Relaxed crystal structures

Mg2SbN3 (Imm2), relaxed in r2SCAN:
{"group": "Imm2", "cell": {"a": 10.134, "b": 3.335, "c": 4.798}, "sites": [["Sb", "2a", 0, 0, 0], ["Mg", "4c", 0.3294, 0, 0.0226], ["N", "2b", 0, 0.5, 0.2559], ["N", "4c", 0.1616, 0, 0.7765]]}

Mg2GaSbN4 (I-4), relaxed in r2SCAN:
{"group": "I-4", "cell": {"a": 4.753, "c": 9.13}, "sites": [["Mg", "2a", 0, 0, 0], ["Mg", "2c", 0, 0.5, 0.25], ["Ga", "2d", 0, 0.5, 0.75], ["Sb", "2b", 0, 0, 0.5], ["N", "8g", 0.2698, 0.2469, 0.127]]}

Mg2AlSbN4 (I-4), relaxed in r2SCAN:
{"group": "I-4", "cell": {"a": 4.728, "c": 9.017}, "sites": [["Mg", "2a", 0, 0, 0], ["Mg", "2c", 0, 0.5, 0.25], ["Al", "2d", 0, 0.5, 0.75], ["Sb", "2b", 0, 0, 0.5], ["N", "8g", 0.2765, 0.2413, 0.1298]]}

Mg2GaSbN4 (I-42m), relaxed in r2SCAN:
{"group": "I-42m", "cell": {"a": 4.603, "c": 9.672}, "sites": [["Ga", "2a", 0, 0, 0], ["Sb", "2b", 0, 0, 0.5], ["Mg", "4d", 0, 0.5, 0.25], ["N", "8i", 0.2471, 0.2471, 0.1183]]}

Mg2GaSbN4 (Pc), relaxed in r2SCAN:
{"group": "Pc", "cell": {"a": 5.338, "b": 5.724, "c": 8.6, "beta": 128.35}, "sites": [["Mg", "2a", 0, 0.1627, 0], ["Mg", "2a", 0.2514, 0.3307, 0.7518], ["Ga", "2a", 0.4967, 0.1716, 0.5016], ["Sb", "2a", 0.7445, 0.3288, 0.2499], ["N", "2a", 0.1217, 0.1786, 0.4922], ["N", "2a", 0.3825, 0.3202, 0.262], ["N", "2a", 0.6158, 0.1536, 0.0096], ["N", "2a", 0.8454, 0.3389, 0.7398]]}

Mg2GaSbN4 (Pmn21), relaxed in r2SCAN:
{"group": "Pmn2_1", "cell": {"a": 6.55, "b": 5.871, "c": 5.34}, "sites": [["Mg", "4b", 0.2503, 0.3342, 0], ["Ga", "2a", 0, 0.8377, 0.0051], ["Sb", "2a", 0, 0.1578, 0.5055], ["N", "2a", 0, 0.8435, 0.3702], ["N", "2a", 0, 0.1499, 0.8788], ["N", "4b", 0.2518, 0.3243, 0.3937]]}

Mg2InSbN4 (I-42m), relaxed in r2SCAN:
{"group": "I-42m", "cell": {"a": 4.812, "c": 9.618}, "sites": [["In", "2a", 0, 0, 0], ["Sb", "2b", 0, 0, 0.5], ["Mg", "4d", 0, 0.5, 0.25], ["N", "8i", 0.2654, 0.2654, 0.1254]]}

Mg2AlSbN4 (Pmn21), relaxed in r2SCAN:
{"group": "Pmn2_1", "cell": {"a": 6.493, "b": 5.843, "c": 5.287}, "sites": [["Mg", "4b", 0.2503, 0.3338, 0], ["Al", "2a", 0, 0.8373, 0.0061], ["Sb", "2a", 0, 0.1564, 0.5065], ["N", "2a", 0, 0.8442, 0.3625], ["N", "2a", 0, 0.1415, 0.8834], ["N", "4b", 0.2571, 0.3211, 0.3989]]}
